Relaxed structures: amorphous Ge25Sb5Se70

A learned potential made each cell by melting and quenching, and DFT then relaxed it at 0 K.

A cell of the glass, with its volume free (Ge25Sb4Se69), relaxed in r2SCAN+rVV10:
98
Lattice="14.5769 0 0 0 14.5769 0 0 0 14.5769" pbc="T T T"
Se 8.13 10.043 0.128
Se 11.295 7.891 0.298
Se 5.172 8.463 0.33
Se 9.708 2.536 0.676
Ge 10.443 10.065 0.685
Ge 2.861 8.791 0.773
Se 8.489 13.311 0.822
Se 12.272 0.195 1.087
Sb 13.997 12.828 1.425
Se 1.938 6.803 1.623
Ge 8.602 0.802 1.923
Ge 14.284 7.564 1.903
Se 2.455 10.8 2.022
Se 5.265 5.081 2.324
Ge 5.723 7.402 2.369
Se 1.338 14.326 2.409
Ge 8.067 9.917 2.524
Se 6.462 1.425 2.758
Se 13.25 5.644 2.85
Se 7.989 7.582 2.943
Se 10.28 10.624 3.006
Se 6.188 11.087 3.392
Se 13.793 9.122 3.621
Se 9.765 0.553 3.979
Se 4.397 8.046 4.255
Ge 4.195 5.668 4.364
Se 1.574 13.249 4.482
Ge 7.862 1.82 4.642
Ge 12.809 7.183 4.61
Se 8.657 4.049 4.746
Se 2.047 4.744 4.672
Se 10.507 7.062 5.081
Se 14.31 2.057 5.728
Ge 6.562 10.974 5.765
Ge 1.524 0.508 5.979
Se 3.677 1.433 6.03
Se 12.222 13.399 5.953
Se 5.372 4.622 6.159
Se 8.463 12.3 6.215
Ge 3.185 3.712 6.5
Se 6.912 8.728 6.502
Se 11.441 9.881 6.507
Se 0.464 10.711 6.538
Se 13.998 6.604 6.621
Se 4.588 12.117 6.563
Se 6.927 1.251 6.752
Ge 9.41 3.797 6.996
Ge 13.377 0.427 7.237
Ge 12.942 11.54 7.225
Se 11.713 4.226 7.301
Se 2.862 8.277 7.51
Ge 0.493 8.55 7.512
Sb 10.881 6.663 7.7
Ge 9.609 10.83 7.667
Se 9.044 1.551 7.753
Se 0.868 14.109 8.062
Se 8.487 5.634 8.158
Se 8.118 9.185 8.496
Se 2.315 4.372 8.582
Se 5.406 12.957 8.585
Se 12.11 1.162 9.041
Sb 4.66 5.429 9.231
Se 10.37 12.277 9.423
Se 12.631 11.685 9.595
Se 14.246 8.601 9.777
Ge 2.876 8.98 9.81
Sb 14.307 2.256 10.011
Se 2.001 11.178 9.988
Se 5.697 3.167 10.086
Ge 4.31 11.658 10.27
Se 13.599 4.737 10.593
Se 5.089 9.413 10.582
Se 1.42 7.309 10.724
Se 11.222 6.896 11.115
Se 9.758 3.436 11.333
Se 9.58 8.573 11.578
Se 4.173 6.066 11.768
Se 4.536 13.374 11.928
Se 7.761 7.158 11.959
Ge 4.511 3.735 12.053
Se 2.399 2.583 12.319
Se 10.199 14.493 12.27
Se 13.572 1.562 12.398
Ge 10.467 5.23 12.688
Ge 13.831 3.878 12.785
Se 6.809 1.29 13
Ge 9.126 1.899 13.033
Se 1.966 9.52 13.286
Se 0.706 13.208 13.749
Se 1.425 4.192 13.765
Se 8.566 6.088 13.883
Se 11.697 11.501 13.851
Se 5.809 3.16 13.982
Se 4.621 12.3 13.994
Se 12.188 4.7 14.276
Ge 2.355 11.63 14.343
Se 13.541 8.398 14.384
Ge 10.641 13.566 14.404

A cell of the glass, with its volume free (Ge25Sb6Se71), relaxed in r2SCAN+rVV10:
102
Lattice="14.5079 0 0 0 14.5079 0 0 0 14.5079" pbc="T T T"
Se 4.093 5.079 0.584
Se 11.549 10.111 0.705
Ge 13.792 10.867 0.776
Se 13.678 2.267 0.871
Se 4.918 8.932 0.896
Se 7.69 6.614 1.082
Se 3.006 11.749 1.281
Se 11.78 5.472 1.437
Se 13.943 6.381 1.628
Ge 5.391 6.782 1.693
Ge 7.55 2.038 1.757
Se 9.57 3.225 2.047
Se 12.002 13.847 2.102
Sb 10.304 11.841 2.201
Se 5.655 13.669 2.233
Ge 3.323 9.66 2.467
Se 6.056 3.654 2.724
Ge 8.086 5.003 2.755
Ge 0.195 2.096 3.014
Se 1.779 7.843 3.015
Se 1.269 14.479 2.956
Se 7.633 0.105 3.11
Se 14.342 10.889 3.135
Se 1.846 3.764 3.163
Ge 13.844 13.15 3.438
Se 7.748 9.479 3.517
Se 5.165 6.69 4.076
Se 12.771 2.425 4.376
Se 4.112 10.539 4.503
Se 10.857 11.006 4.609
Se 8.918 5.908 4.736
Ge 5.815 8.889 4.708
Se 4.411 1.469 4.791
Ge 2.735 3.116 5.256
Se 13.987 6.181 5.265
Ge 1.759 6.926 5.304
Ge 8.621 10.718 5.341
Se 10.218 0.298 5.43
Sb 9.71 3.437 5.409
Se 7.183 12.566 5.66
Se 13.614 13.215 5.817
Sb 2.725 14.245 5.83
Ge 12.484 0.751 6.058
Se 7.301 2.645 6.134
Se 3.15 5.204 6.354
Se 1.345 1.782 6.613
Se 13.261 9.816 6.646
Se 2.101 8.566 7.049
Se 6.015 9.201 7.059
Se 11.237 8.844 7.294
Se 8.356 9.312 7.272
Sb 8.438 14.201 7.277
Se 13.796 5.99 7.589
Se 4.564 14.006 7.742
Se 10.265 3.795 7.951
Se 6.939 5.76 8.025
Ge 14.42 8.255 7.964
Se 12.944 1.721 8.197
Ge 7.908 3.597 8.243
Se 10.173 12.549 8.333
Se 4.425 3.008 8.402
Se 1.119 12.856 8.397
Se 3.261 12.694 9.273
Ge 14.399 0.225 9.461
Ge 11.438 8.767 9.695
Se 10.541 6.563 9.833
Se 7.763 2.046 10.037
Se 6.675 11.867 9.965
Se 1.088 3.797 10.15
Sb 5.201 1.365 10.239
Ge 3.465 4.197 10.198
Ge 6.21 6.399 10.189
Se 3.838 6.553 10.179
Se 13.808 8.832 10.198
Ge 9.091 12.051 10.379
Sb 10.876 0.724 10.46
Se 7.253 8.5 10.707
Se 12.857 13.579 10.841
Se 1.158 1.609 10.985
Se 10.37 10.244 11.3
Ge 8.882 6.945 11.507
Se 7.321 5.168 11.889
Se 3.93 10.083 12.049
Se 9.414 13.687 12.036
Se 4.468 3.166 12.06
Ge 5.643 11.763 12.139
Se 13.54 5.746 12.444
Se 11.816 2.029 12.533
Se 1.021 12.533 12.499
Se 10.187 3.739 12.734
Se 4.542 13.747 12.904
Se 10.129 7.531 13.425
Ge 11.477 5.564 13.578
Ge 2.328 10.941 13.648
Se 2.623 6.307 13.671
Se 7.284 11.605 13.851
Se 7.448 1.289 14.021
Se 0.718 9.254 14.246
Se 1.093 3.018 14.291
Ge 0.522 5.333 14.256
Se 14.037 13.036 14.287
Ge 6.333 13.733 14.466

A cell of the glass, with its volume free (Ge25Sb4Se69), relaxed in r2SCAN+rVV10:
98
Lattice="14.4929 0 0 0 14.4929 0 0 0 14.4929" pbc="T T T"
Se 2.542 7.088 0.335
Se 3.003 0.137 0.702
Ge 7.02 1.461 0.888
Se 13.965 1.762 0.86
Ge 11.646 12.25 1.065
Ge 1.76 2.099 1.298
Se 7.418 13.663 1.406
Se 11.047 0.037 1.512
Se 13.591 8.655 1.506
Se 13.851 12.327 1.968
Se 10.019 10.838 2.117
Se 6.01 2.893 2.436
Ge 13.244 0.095 2.457
Sb 12.093 4.514 2.476
Se 0.049 5.086 3
Ge 3.263 0.024 3.051
Se 10.938 6.824 3.229
Se 2.452 2.252 3.608
Se 4.784 6.104 3.731
Se 2.089 8.631 3.74
Se 1.81 12.968 3.934
Se 5.418 13.809 3.859
Se 9.831 12.236 4.033
Se 7.974 8.636 4.106
Ge 6.272 1.472 4.328
Ge 6.849 6.588 4.645
Se 13.257 0.729 4.717
Se 8.238 4.71 4.791
Se 6.264 10.041 4.904
Se 8.504 1.227 5.115
Ge 10.342 5.76 5.243
Ge 3.782 7.861 5.293
Se 13.083 11.063 5.388
Ge 1.118 0.436 5.488
Se 13.305 7.621 5.538
Se 1.71 10.14 5.525
Se 11.791 3.949 5.592
Sb 14.198 5.151 5.627
Se 10.72 10.901 5.707
Se 5.033 2.567 5.997
Ge 0.584 8.49 6.86
Se 7.797 14.33 6.86
Se 6.262 6.963 7.058
Se 10.327 7.134 7.218
Ge 6.343 9.402 7.231
Se 2.119 6.77 7.259
Se 1.12 12.936 7.517
Ge 13.627 11.577 7.638
Se 4.312 13.517 7.61
Se 14.467 2.021 7.852
Sb 5.811 1.174 8.038
Se 8.334 10.416 8.012
Ge 8.357 6.3 8.211
Se 2.315 3.333 8.287
Se 7.919 3.984 8.369
Se 4.371 10.04 8.418
Se 11.973 12.943 8.666
Se 11.567 2.231 8.788
Se 4.527 4.455 8.792
Se 14.29 9.607 8.82
Se 13.474 5.683 8.855
Ge 0.552 0.172 9.156
Ge 9.631 3.141 9.781
Se 3.844 8.211 9.799
Sb 1.285 5.084 9.935
Ge 3.719 13.336 9.92
Ge 8.814 9.355 10.082
Ge 12.574 3.912 10.152
Se 7.861 7.208 10.33
Se 11.161 9.348 10.432
Se 13.352 13.596 10.45
Se 6.035 13.144 10.52
Se 2.384 11.485 10.581
Se 2.387 0.65 10.678
Se 8.434 1.268 10.67
Se 4.458 3.634 11.023
Se 10.595 4.637 11.327
Se 14.43 3.31 11.461
Se 4.804 8.785 11.872
Se 8.154 10.547 12.02
Se 6.311 4.552 12.111
Ge 7.443 2.478 12.409
Se 13.943 7.914 12.479
Ge 3.476 10.668 12.534
Ge 10.437 10.077 12.587
Ge 6.238 13.359 12.849
Se 11.87 11.832 13.202
Se 5.552 1.229 13.359
Se 1.367 5.302 13.693
Se 8.432 13.346 13.76
Se 10.175 8.285 14.093
Se 4.821 11.95 14.073
Se 2.789 3.533 14.178
Se 1.738 10.747 14.189
Ge 12.411 7.5 14.29
Ge 0.801 8.602 14.34
Se 8.79 2.658 14.359
Se 12.111 5.185 14.432

A cell of the glass, with its volume free (Ge25Sb6Se71), relaxed in r2SCAN+rVV10:
102
Lattice="14.6668 0 0 0 14.6668 0 0 0 14.6668" pbc="T T T"
Se 2.381 9.115 0.072
Se 0.144 12.391 0.204
Se 8.736 6.404 0.296
Ge 2.272 11.42 0.657
Se 12.808 0.838 0.846
Se 6.866 0.933 0.84
Se 10.361 10.029 1.075
Ge 10.93 2.241 1.209
Se 12.115 4.491 1.25
Se 1.306 5.725 1.55
Se 4.898 6.785 1.827
Ge 1.176 8.058 1.849
Se 13.54 8.54 1.797
Se 3.6 2.89 1.883
Se 5.21 14.275 1.933
Se 7.095 4.352 2.336
Se 1.339 0.005 2.542
Ge 3.336 5.141 2.632
Se 4.971 10.624 2.612
Ge 7.63 2.108 2.777
Se 12.821 12.066 2.787
Se 2.978 11.802 2.924
Ge 13.923 1.03 2.973
Se 9.92 1.546 3.189
Ge 4.351 8.442 3.425
Ge 2.129 2.04 3.578
Se 0.004 3.203 3.573
Se 6.371 13.826 3.88
Se 2.049 8.542 4.032
Se 7.674 7.88 4.131
Sb 13.393 9.866 4.123
Ge 7.955 5.492 4.234
Se 10.945 9.167 4.548
Se 6.531 1.356 4.733
Se 10.219 4.937 4.727
Se 9.535 12.836 4.783
Ge 11.919 13.003 4.755
Se 3.445 4.721 4.934
Se 12.799 0.548 5.006
Se 5.659 7.928 5.337
Se 2.808 1.449 5.78
Sb 1.266 5.96 5.889
Sb 1.713 13.749 6.119
Se 6.936 4.804 6.274
Se 4.143 12.803 6.365
Se 12.906 11.785 6.533
Se 9.127 11.798 6.839
Ge 9.228 4.805 6.89
Se 13.683 7.813 6.996
Sb 11.039 9.97 6.997
Se 12.754 4.136 7.18
Se 2.775 7.662 7.16
Se 1.506 4.365 7.996
Ge 12.256 6.343 8.024
Se 9.867 6.793 8.019
Se 5.538 9.842 8.036
Se 7.34 14.418 8.088
Se 9.301 2.821 8.151
Se 1.579 10.537 8.17
Se 11.988 0.336 8.254
Ge 3.819 11.493 8.275
Se 5.678 1.383 8.438
Ge 11.61 2.676 8.648
Se 1.062 14.391 8.612
Ge 2.683 6.123 8.964
Se 5.004 5.95 9.301
Ge 0.536 12.238 9.466
Se 12.93 11.531 9.968
Ge 6.595 13.203 9.994
Se 10.56 14.453 10.038
Se 4.273 12.768 10.24
Ge 6.277 9.732 10.281
Se 12.318 6.68 10.385
Se 7.959 11.375 10.635
Ge 6.071 1.91 10.73
Se 14.36 3.389 10.908
Se 7.485 7.753 10.937
Se 12.057 2.991 11.005
Se 1.767 6.794 11.07
Se 7.42 3.824 11.226
Ge 14.307 5.764 11.186
Ge 5.246 4.795 11.348
Ge 12.217 13.325 11.348
Se 3.962 2.796 11.439
Se 1.548 11.561 11.49
Se 4.392 9.459 11.705
Se 6.899 0.016 11.854
Se 14.013 0.168 11.895
Se 10.384 8.851 12.295
Ge 5.926 7.979 12.735
Ge 0.939 13.372 12.843
Se 10.955 12.656 13.216
Se 4.908 5.942 13.393
Se 13.837 6.126 13.547
Se 2.956 14.477 13.507
Sb 10.57 5.099 13.739
Sb 12.023 10.32 13.745
Se 3.904 12.356 13.828
Se 9.504 2.648 14.058
Se 13.665 3.813 14.188
Ge 9.119 8.656 14.272
Se 6.858 9.381 14.418

A cell of the glass, with its volume free (Ge25Sb4Se69), relaxed in r2SCAN+rVV10:
98
Lattice="14.4263 0 0 0 14.4263 0 0 0 14.4263" pbc="T T T"
Se 4.254 12.571 0.045
Ge 1.96 13.041 0.345
Se 12.247 7.297 0.907
Se 2.329 9.074 0.934
Se 12.131 13.822 1.227
Se 5.69 1.589 1.41
Se 9.158 6.42 1.381
Ge 6.777 6.206 1.481
Se 10.262 10.512 1.96
Se 5.829 8.325 2.102
Se 11.28 3.486 2.32
Sb 4.096 3.554 2.26
Ge 12.168 5.684 2.715
Se 1.411 12.593 2.652
Ge 10.857 12.617 2.825
Ge 13.892 13.93 2.86
Se 6.329 4.558 3.146
Se 5.816 11.813 3.07
Se 14.383 1.7 3.608
Se 13.802 9.27 3.606
Se 14.354 5.652 3.694
Se 3.825 6.458 3.772
Se 9.134 9.817 3.893
Se 9.054 13.712 3.853
Sb 4.692 14.033 4.007
Se 12.187 2.39 4.157
Ge 7.764 11.734 4.327
Se 11.043 6.778 4.525
Se 3.39 2.623 4.588
Se 12.549 12.94 4.681
Se 2.642 8.229 4.843
Ge 13.301 7.355 5.001
Ge 13.356 10.74 5.347
Se 6.436 8.031 5.396
Se 6.559 0.638 5.555
Sb 2.395 4.872 5.619
Se 3.584 13.101 6.188
Se 1.058 10.949 6.291
Se 9.313 3.664 6.465
Ge 4.317 7.819 6.476
Se 11.439 10.193 6.62
Se 7.65 11.71 6.701
Se 7.074 4.207 6.983
Ge 6.79 9.539 7.174
Se 13.983 7.333 7.302
Ge 5.156 14.389 7.365
Se 4.037 5.679 7.486
Se 0.095 0.009 7.638
Se 0.782 3.777 7.607
Se 10.438 14.135 7.666
Ge 9.884 2.012 8.081
Se 4.647 9.506 8.19
Ge 12.788 9.177 8.294
Ge 0.62 12.201 8.274
Se 8.674 8.795 8.411
Se 4.158 1.799 8.519
Ge 12.456 0.393 8.734
Se 12.078 2.741 8.675
Ge 7.447 4.071 9.33
Se 2.737 12.055 9.345
Se 6.035 13.271 9.293
Se 1.762 4.355 9.652
Se 13.693 10.862 9.695
Se 8.229 1.877 9.773
Se 9.706 11.687 9.931
Se 5.66 6.917 10.028
Se 11.542 8.071 9.974
Se 9.246 5.395 10.118
Ge 7.996 7.4 10.224
Ge 4.506 0.341 10.367
Se 5.557 4.621 10.636
Se 2.509 13.64 11.048
Se 12.841 14.077 10.961
Se 1.242 2.563 11.099
Ge 10.397 9.798 11.185
Ge 10.894 12.854 11.644
Se 3.22 9.557 11.842
Se 12.665 5.135 11.873
Se 8.671 8.549 12.218
Se 5.451 1.419 12.273
Se 14.145 8.358 12.314
Sb 10.908 2.105 12.395
Ge 14.209 3.528 12.718
Se 11.557 10.941 12.922
Se 9.676 14.313 13.054
Ge 1.362 9.761 13.317
Se 0.367 11.935 13.408
Ge 13.643 6.448 13.638
Se 9.342 5.432 13.671
Se 6.295 5.614 13.666
Se 3.974 6.04 13.829
Ge 4.033 8.433 13.781
Se 13.035 1.886 13.943
Se 9.053 3.096 13.976
Ge 4.367 0.526 14.196
Se 2.012 0.969 14.349
Se 0.82 4.896 14.413
Se 6.127 9.314 14.422

A cell of the glass, with its volume free (Ge25Sb6Se71), relaxed in r2SCAN+rVV10:
102
Lattice="14.6745 0 0 0 14.6745 0 0 0 14.6745" pbc="T T T"
Se 4.509 11.041 0.362
Ge 13.272 6.457 0.469
Ge 3.074 12.885 0.696
Se 12.445 4.271 0.874
Se 3.928 0.401 0.979
Se 8.247 11.844 0.978
Se 14.019 1.292 1.3
Se 6.932 5.829 1.319
Se 12.879 12.06 1.274
Se 10.43 0.337 1.526
Se 4.155 4.25 1.503
Se 9.216 6.509 1.58
Se 2.891 7.735 1.55
Se 2.27 5.533 2.023
Ge 6.202 11.273 2.057
Ge 14.112 13.826 2.244
Se 6.252 8.909 2.425
Sb 14.56 10.499 2.538
Se 14.036 7.278 2.621
Ge 9.003 13.414 2.566
Se 1.629 12.719 2.685
Se 10.217 9.31 2.984
Se 7.017 14.633 3.06
Ge 12.9 4.192 3.228
Se 8.6 3.001 3.338
Ge 7.16 4.856 3.459
Se 4.947 3.877 3.708
Se 5.592 12.786 3.8
Ge 8.11 8.586 3.872
Se 0.369 3.411 3.996
Se 12.348 6.381 3.986
Se 11.575 2.495 4.223
Se 3.604 10.722 4.602
Se 13.757 14.06 4.57
Ge 10.986 10.701 4.728
Se 9.824 12.794 4.742
Se 8.23 6.452 4.939
Se 13.392 10.681 4.887
Ge 13.687 1.71 4.986
Sb 7.608 1.916 5.54
Se 4.602 6.915 5.531
Se 2.722 0.946 5.627
Se 7.191 10.014 5.678
Ge 4.679 9.242 5.988
Sb 4.265 2.771 6.64
Se 1.494 7.824 6.703
Se 9.762 1.027 6.755
Se 10.81 9.483 6.809
Se 11.806 4.477 6.886
Se 7.791 4.088 7.068
Se 13.874 1.466 7.339
Sb 3.912 12.424 7.346
Se 1.272 12.6 7.349
Ge 1.295 0.294 7.449
Se 2.335 4.214 7.533
Ge 3.294 6.387 7.509
Ge 9.917 3.219 7.629
Ge 8.655 10.032 7.644
Se 8.467 12.369 7.984
Se 4.372 10.005 8.203
Se 0.543 9.204 8.314
Se 5.454 1.273 8.402
Ge 11.978 4.952 9.215
Se 4.778 6.806 9.297
Se 7.921 8.503 9.342
Se 11.559 7.27 9.536
Se 1.757 1.262 9.57
Ge 13.849 7.851 9.737
Ge 3.913 0.389 9.971
Se 10.35 3.387 9.959
Se 0.646 6.022 9.957
Se 4.183 12.756 9.985
Ge 9.228 12.378 10.241
Se 13.848 4.279 10.483
Se 6.704 3.682 10.562
Se 10.217 14.456 10.714
Se 10.743 10.617 10.777
Se 8.136 0.867 10.919
Ge 4.752 5.054 11.022
Ge 8.61 9.723 11.319
Se 2.764 4.106 11.464
Se 13.795 9.362 11.53
Sb 1.552 10.248 11.625
Se 7.374 11.757 11.581
Se 4.746 1.152 12.076
Se 3.071 8.185 12.112
Se 9.662 5.363 12.408
Ge 7.426 4.468 12.661
Se 5.786 6.176 12.905
Se 1.204 2.332 13.167
Se 1.884 13.201 13.357
Sb 7.719 0.39 13.495
Ge 2.906 0.68 13.483
Se 8.245 8.908 13.502
Se 0.369 6.181 13.611
Se 13.958 1.031 13.656
Se 10.298 14.523 13.887
Ge 9.673 7.074 13.999
Ge 1.817 7.987 14.102
Se 11.799 8.078 14.18
Se 0.915 10.176 14.247
Se 7.399 2.83 14.411
